Relaxed surfaces of In2GeSe (I-42d)

Miller indices refer to the conventional cell with roughly a = 6.1 Å, c = 12.4 Å. A slab's termination, or an adsorbate's site, needn't be the most stable one. Unless it was free, the lattice is the bulk crystal's, which may come from another functional.

A (102) slab (10 Ge, 20 In and 10 Se atoms), relaxed in PBEsol:
40
Lattice="6.1326 0 0 0 17.4863 0 0 0 23.2584" pbc="T T F"
Ge 3.319 6.551 6.697
Ge 3.275 10.993 6.704
Se 3.044 2.15 7.32
Se 3.026 15.328 7.293
In 2.045 8.798 7.524
In 1.779 12.893 7.741
In 1.941 4.582 7.751
In 1.706 17.45 8.01
In 4.409 10.975 9.125
In 4.315 6.619 9.187
Se 6.054 8.755 9.322
Ge 5.968 13.054 9.436
Se 6.01 4.382 9.476
In 4.566 15.239 9.492
Ge 5.869 0.001 9.648
In 4.446 2.172 9.637
Ge 2.998 6.594 11.454
Se 2.942 10.968 11.545
In 1.578 4.407 11.629
In 1.417 8.679 11.588
In 1.258 13.15 11.629
In 1.417 0.134 11.67
Se 2.942 15.331 11.713
Ge 2.998 2.219 11.805
In 4.446 6.641 13.621
Ge 5.869 8.812 13.611
Se 6.01 4.431 13.782
In 4.566 11.061 13.766
Ge 5.968 13.245 13.822
Se 6.054 0.058 13.937
In 4.315 2.194 14.071
In 4.409 15.324 14.134
In 1.706 8.85 15.248
In 1.941 4.231 15.507
In 1.779 13.406 15.517
In 2.045 0.015 15.734
Se 3.044 6.663 15.939
Se 3.026 10.971 15.965
Ge 3.319 2.263 16.561
Ge 3.275 15.306 16.554

A (110) slab (6 Ge, 12 In and 6 Se atoms), relaxed in PBEsol:
24
Lattice="7.592 0 0 -2.6382 7.1189 0 0 0 25.3561" pbc="T T F"
Ge 2.745 3.534 6.715
Se 4.85 7.109 7.299
In 0.494 2.546 7.712
In 2.481 5.894 7.857
In 3.622 2.676 9.109
Se 6.218 3.597 9.368
Ge 3.664 0.098 9.54
In -1.428 6.337 9.512
Se 2.393 3.643 11.454
Ge 7.499 0.024 11.621
In 2.359 6.406 11.634
In -0.145 2.638 11.67
In 3.678 2.846 13.722
Ge 6.18 3.584 13.735
In -1.464 6.198 13.686
Se 3.712 0.083 13.902
In -0.109 2.778 15.844
Ge 2.344 3.658 15.816
Se 7.538 0.038 15.989
In 2.303 6.235 16.247
In 3.8 2.335 17.499
In -0.825 6.106 17.644
Se 6.169 3.55 18.057
Ge 1.426 7.093 18.641

A (211) slab (8 Ge, 16 In and 8 Se atoms), relaxed in PBEsol with the first 13 atoms held:
32
Lattice="7.592 0 0 0.1613 11.5252 0 0 0 24.6111" pbc="T T F"
In 0.171 7.321 10.237
Se 1.319 2.482 10.518
In 6.344 3.34 10.961
Se 0.161 9.894 11.188
In 5.186 10.818 11.469
Ge 6.434 5.78 11.857
In 3.967 6.571 12.084
Ge 5.115 1.666 12.527
In 2.648 2.391 12.916
Se 3.957 9.078 13.197
In 1.39 9.936 13.64
Se 2.638 4.964 13.866
In 7.663 5.888 14.147
Ge 7.576 10.576 6.996
Se 6.776 8.303 7.834
In 5.479 0.562 8.023
Se 5.337 3.21 8.396
In 4.291 8.45 8.676
Ge 3.734 10.876 9.271
In 1.199 11.455 9.251
In 3.107 4.128 9.41
Ge 2.695 6.675 9.75
Ge 1.38 0.854 14.659
In 6.501 1.684 14.767
Ge 7.575 8.319 15.171
In 5.051 8.958 15.795
Se 6.668 4.123 15.875
In 3.278 1.895 16.214
In 4.087 4.779 16.292
Se 5.19 0.075 16.558
In 1.919 7.742 16.749
Ge 4.211 7.136 17.719

A (211) slab (16 Ge, 32 In and 16 Se atoms), relaxed in PBEsol with the first 22 atoms held:
64
Lattice="11.5263 0 0 -0.2125 15.1825 0 0 0 25.054" pbc="T T F"
In 3.322 1.295 10.961
In 3.216 8.886 10.961
Se 9.789 7.568 11.188
Se 9.682 15.16 11.188
In 10.783 2.557 11.469
In 10.677 10.148 11.469
Ge 5.763 1.239 11.857
Ge 5.657 8.83 11.857
In 6.519 3.717 12.084
In 6.413 11.308 12.084
Ge 1.631 2.5 12.527
Ge 1.525 10.091 12.527
In 2.322 4.977 12.916
In 2.216 12.568 12.916
Se 9.026 3.761 13.197
Se 8.92 11.353 13.197
In 9.848 6.34 13.64
In 9.742 13.932 13.64
Se 4.894 5.023 13.866
Se 4.788 12.614 13.866
In 5.888 0.011 14.147
In 5.782 7.603 14.147
Ge 10.603 0.231 7.007
Se 7.625 8.542 7.718
Se 8.314 1.048 7.8
In 0.589 2.159 8.058
Se 3.235 2.293 8.396
Se 3.163 9.922 8.422
In 0.549 9.416 8.52
In 8.046 10.864 8.602
In 8.445 3.534 8.672
Ge 10.524 11.425 9.107
Ge 10.883 4.12 9.215
In 11.174 14.007 9.182
In 0.009 6.68 9.304
In 4.168 4.532 9.36
In 3.981 12.214 9.425
Ge 6.666 5.064 9.804
Ge 6.535 12.653 9.775
In 7.189 7.657 10.093
In 7.398 0.032 10.156
Se 2.188 13.923 10.397
Se 2.487 6.269 10.483
Ge 0.608 13.791 14.546
Ge 0.821 6.329 14.628
In 1.559 1.067 14.744
In 1.7 8.828 14.839
Ge 8.296 0.088 15.175
Ge 8.224 7.714 15.188
In 8.872 2.607 15.763
In 8.981 10.237 15.814
Se 4.121 8.86 15.921
Se 3.972 0.57 15.996
In 1.713 4.292 16.11
In 4.596 3.473 16.317
In 4.916 11.449 16.361
Se -0.028 2.359 16.561
Se 0.085 10.087 16.62
In 1.437 12.362 16.58
In 7.605 5.717 16.678
In 7.73 13.337 16.833
Ge 7.008 3.401 17.646
Ge 3.569 13.578 17.623
Ge 7.264 11.003 17.741

A (116) slab (12 Ge, 24 In and 12 Se atoms), relaxed in PBEsol with the first 16 atoms held:
48
Lattice="8.6728 0 0 0 14.4248 0 0 0 24.2131" pbc="T T F"
Ge 0 6.603 10.917
Se 4.336 6.603 10.917
Ge 2.168 13.815 10.917
Se 6.505 13.815 10.917
In 6.417 2.098 11.347
In 4.424 9.31 11.347
In 2.256 1.94 11.423
In 8.585 9.153 11.423
Se 0 2.692 12.79
Ge 4.336 2.692 12.79
Se 2.168 9.905 12.79
Ge 6.505 9.905 12.79
In 0.088 5.4 13.221
In 2.081 12.612 13.221
In 4.249 5.242 13.296
In 6.592 12.454 13.296
Ge 1.233 7.096 6.818
Ge 0.935 14.309 6.818
Se 3.446 0.056 7.189
Se 7.395 7.268 7.189
In 0.033 2.112 7.897
In 2.136 9.324 7.897
In 4.273 2.273 8.249
In 6.568 9.485 8.249
Ge 6.586 3.284 8.939
Ge 4.255 10.497 8.939
Se 2.077 3.468 9.104
Se 0.091 10.681 9.104
In 2.033 6.287 9.351
In 0.135 13.499 9.351
In 6.625 5.873 9.54
In 4.216 13.085 9.54
Se 6.51 6.002 14.593
Ge 2.223 6.091 14.646
Se 4.331 13.215 14.593
Ge 8.618 13.303 14.646
In 4.473 1.621 15.184
In 6.368 8.833 15.184
In 8.481 1.378 15.329
In 2.36 8.591 15.329
In 1.264 4.455 16.401
In 0.905 11.667 16.401
Se 2.138 1.973 16.503
In 7.094 4.085 16.465
Se 0.031 9.185 16.503
In 3.747 11.298 16.465
Ge 6.361 1.664 17.04
Ge 4.48 8.877 17.04

A (001) slab (6 Ge, 12 In and 6 Se atoms), relaxed in PBEsol:
24
Lattice="6.1326 0 0 0 6.1326 0 0 0 33.035" pbc="T T F"
Ge 5.78 3.425 8.426
In 1.458 1.616 8.474
Se 3.223 5.953 8.861
In 4.7 1.713 10.274
In 1.431 4.374 10.28
Ge 3.053 3.033 11.823
Se 6.131 6.116 11.843
In 1.692 1.481 13.407
In 4.442 4.583 13.384
Se 0.001 3.04 14.928
Ge 3.075 6.097 14.991
In 4.599 1.414 16.518
In 1.533 4.668 16.518
Ge 6.124 6.097 18.044
Se 3.066 3.04 18.107
In 1.375 1.481 19.628
In 4.757 4.583 19.651
Ge 0.013 3.033 21.212
Se 3.067 6.116 21.192
In 4.499 1.713 22.761
In 1.636 4.374 22.755
Se 5.976 5.953 24.174
In 1.608 1.616 24.561
Ge 3.419 3.425 24.609

A (213) slab (10 Ge, 20 In and 10 Se atoms), relaxed in PBEsol with the first 14 atoms held:
40
Lattice="7.592 0 0 2.4769 13.4874 0 0 0 25.4057" pbc="T T F"
Ge 3.796 10.457 10.797
In 3.886 1.49 11.037
Se 7.592 12.548 11.369
In 7.582 3.544 11.748
Se 1.319 1.152 11.941
In 3.786 5.466 12.274
Ge 5.115 3.243 12.514
In 7.682 7.595 12.707
Ge 1.319 5.335 13.086
In 3.886 9.856 13.326
Se 5.115 7.426 13.658
In 7.582 11.909 14.036
Se 8.911 9.517 14.23
In 1.309 0.344 14.563
Se 6.819 11.665 7.593
Ge 9.823 12.815 7.637
In 4.865 13.349 7.82
In 6.239 6.531 8.028
In 6.601 1.748 8.223
Ge 3.946 1.937 8.379
In 2.7 4.111 8.969
Se 7.634 4.103 9.09
Se 3.782 6.398 9.725
In 6.303 10.545 9.88
In 2.156 8.638 9.972
Ge 7.235 8.095 10.137
In 2.52 12.699 10.328
Ge 5.11 11.595 14.87
In 4.917 2.722 15.07
Ge 6.348 0.454 15.191
In 1.139 4.377 15.569
Se 2.515 2.174 16.088
Ge 2.603 6.374 16.328
In 5.24 6.733 16.352
Se 6.325 4.27 16.673
In 8.604 8.45 16.766
In 5.138 10.15 17.028
In 9.468 12.23 16.983
Se 2.663 10.219 18.239
Ge 6.402 8.228 18.251

A (217) slab (14 Ge, 28 In and 14 Se atoms), relaxed in PBEsol with the first 20 atoms held:
56
Lattice="11.5263 0 0 -1.6314 13.6156 0 0 0 24.5467" pbc="T T F"
Ge 6.738 0.807 10.53
In 9.113 1.838 10.777
Ge -0.656 9.589 10.903
In 1.784 10.461 11.12
Se 5.107 4.755 11.277
In 7.679 5.698 11.403
Se 9.239 13.537 11.65
In 1.85 1.024 11.807
Ge 3.475 8.703 12.023
In 5.85 9.734 12.27
Ge 9.239 3.869 12.397
In 0.153 4.741 12.614
Se 1.844 12.651 12.77
In 4.416 13.594 12.897
Se 7.607 7.817 13.144
In 10.114 8.919 13.3
Ge 1.844 2.983 13.517
In 4.219 4.014 13.764
Ge 5.976 11.765 13.89
In 8.416 12.636 14.107
Se 5.094 4.408 7.312
In 7.869 3.705 7.473
Ge 4.111 6.659 7.548
Ge 9.438 13.008 7.538
Se 10.398 1.741 8.328
In 0.493 13.025 8.278
In 6.375 7.715 8.544
Se 2.448 11.158 8.567
Ge 8.404 6.073 8.828
In 1.026 3.084 9.148
In 4.734 12.127 9.386
Ge 3.044 1.501 9.481
In 5.281 2.832 9.465
In 10.447 7.341 9.705
Se 6.676 10.318 9.708
In 9.344 11.507 9.801
Se 1.001 5.579 10.142
In 3.613 6.811 10.167
Se 0.163 6.902 14.215
In 2.947 7.58 14.363
Se 6.098 2.111 14.498
In 8.796 3.293 14.91
Ge 10.194 10.96 15.012
In 1.147 11.789 15.313
In 1.073 1.507 15.501
In 6.604 6.534 15.586
Se 10.036 1.075 15.819
Ge 4.103 5.691 15.811
In 5.146 10.317 15.837
In 4.295 1.216 16.118
Se 2.651 9.726 16.143
In 9.92 6.447 16.298
In 9.255 9.177 16.618
Ge 8.147 4.722 17.016
Se 6.69 8.821 17.232
Ge 2.402 0.009 17.32

A (213) slab (10 Ge, 20 In and 10 Se atoms), relaxed in PBEsol with the first 15 atoms held:
40
Lattice="7.592 0 0 2.4769 13.4874 0 0 0 25.5442" pbc="T T F"
In 1.309 0.344 10.696
Ge 5.115 11.609 10.936
In 5.205 2.473 11.129
Ge 6.434 0.213 11.508
In 1.409 4.734 11.748
Se 2.638 2.304 12.08
In 5.105 6.787 12.458
Se 6.434 4.395 12.652
In 8.901 8.709 12.984
Ge 2.638 6.487 13.224
In 5.205 10.839 13.418
Ge 6.434 8.578 13.797
In 9.001 13.099 14.036
Se 2.638 10.669 14.369
In 2.629 1.665 14.747
Se 7.271 12.211 7.496
In 3.987 1.064 7.964
Se 1.339 1.006 8.061
In 7.478 8.06 8.051
In 7.921 3.386 8.43
Ge 5.284 3.228 8.545
In 3.618 5.176 8.912
Ge 1.112 5.705 9.226
Se 5.116 7.335 9.728
In 3.782 9.581 10.125
In 7.611 11.913 10.065
Se 8.778 9.443 10.308
Se 6.371 12.74 14.858
Ge 7.67 1.472 15.426
In 6.046 3.587 15.382
In 2.602 5.423 15.639
In 6.185 7.392 16.243
Ge 3.739 3.217 16.577
Se 7.644 5.295 16.644
Ge 7.659 9.422 16.851
In 2.722 9.8 16.977
In 5.876 11.322 17.146
Se 3.754 7.354 17.202
In 3.075 13.362 17.331
Ge 3.856 11.416 18.846

A (111) slab (10 Ge, 20 In and 10 Se atoms), relaxed in PBEsol with the first 16 atoms held:
40
Lattice="8.6728 0 0 -4.3364 13.1962 0 0 0 24.1497" pbc="T T F"
In 2.081 5.868 10.242
In 6.592 5.81 10.407
Ge 0 7.311 10.836
Se 4.336 7.311 10.836
In 4.424 2.213 11.266
In -0.088 2.155 11.431
Se 2.168 3.655 11.86
Ge 6.505 3.655 11.86
In -2.256 11.754 12.289
In 2.256 11.696 12.455
Ge 0 0 12.884
Se 4.336 0 12.884
In 0.088 8.098 13.313
In 4.249 8.041 13.479
Se -2.168 9.541 13.908
Ge 2.168 9.541 13.908
Ge 2.36 5.759 7.552
In 2.403 12.928 7.683
Se 6.466 5.168 7.826
In 0.271 4.17 7.943
In 4.076 3.808 8
Ge 4.704 1.393 8.738
In 4.003 9.255 8.74
Se 0.087 1.61 8.801
In 2.429 0.169 8.96
Ge -2.593 10.951 9.735
In -0.281 9.733 9.872
Se 2.049 11.055 9.867
In 6.793 4.275 14.41
In 2.215 4.527 14.44
Ge 4.588 5.681 14.524
Se 0.076 5.957 15.056
In -0.14 0.75 15.423
Ge 2.104 2.07 15.39
In 4.383 0.707 15.563
Se 6.512 2.271 16.144
In 1.892 10.845 16.113
In -1.986 11.101 16.131
Se 4.262 11.814 16.998
Ge 0.045 12.059 17.542

A (323) slab (14 Ge, 28 In and 14 Se atoms), relaxed in PBEsol with the first 21 atoms held:
56
Lattice="11.5263 0 0 -5.1068 12.9176 0 0 0 25.0982" pbc="T T F"
In 3.322 2.053 10.743
Se -2.607 12.356 10.845
In -0.744 3.393 10.978
Se 9.895 0.811 11.238
In 6.519 4.655 11.34
Ge 5.763 2.184 11.632
In 2.322 6.06 11.892
Ge 1.631 3.556 12.025
In -1.678 7.544 12.317
Se 9.026 4.929 12.419
In 5.782 8.884 12.552
Se 4.894 6.302 12.812
In 1.519 10.146 12.914
Ge 0.763 7.675 13.206
In -2.679 11.552 13.466
Ge -3.369 9.048 13.6
In 9.954 0.118 13.892
Se 4.025 10.421 13.993
In 5.888 1.458 14.126
Se -0.106 11.793 14.387
In 1.625 2.72 14.488
Ge 10.742 0.232 7.062
In 0.006 7.143 7.418
Se 8.428 1.104 7.633
In 0.544 2.442 7.777
Se 3.228 2.502 8.026
In 8.712 3.698 8.041
Ge -0.508 4.675 8.614
In 4.156 4.872 8.566
Ge 6.713 5.286 8.721
Se 2.394 6.756 9.191
In 7.135 7.794 9.189
In 3.301 9.231 9.515
In 6.365 12.322 9.517
Se -1.746 8.157 9.575
Ge 5.754 9.777 10.042
In -0.837 10.574 10.078
In 7.427 0.741 10.152
Ge 1.674 11.077 10.395
Ge 0.879 0.237 14.891
Ge 8.292 1.715 15.13
In 8.898 4.318 15.236
Se 4.101 2.885 15.514
In 5.127 5.372 15.51
In 0.596 6.798 15.752
Se -0.045 4.26 15.964
Ge 3.171 7.182 15.977
In 7.905 7.955 16.018
In 3.787 9.717 16.675
In -3.271 11.508 16.782
In 7.727 0.047 17.002
Ge 7.332 5.568 16.954
In -0.358 10.772 17.038
Se -1.112 8.211 17.12
Se 6.413 9.736 17.493
Ge 2.01 10.929 18.438
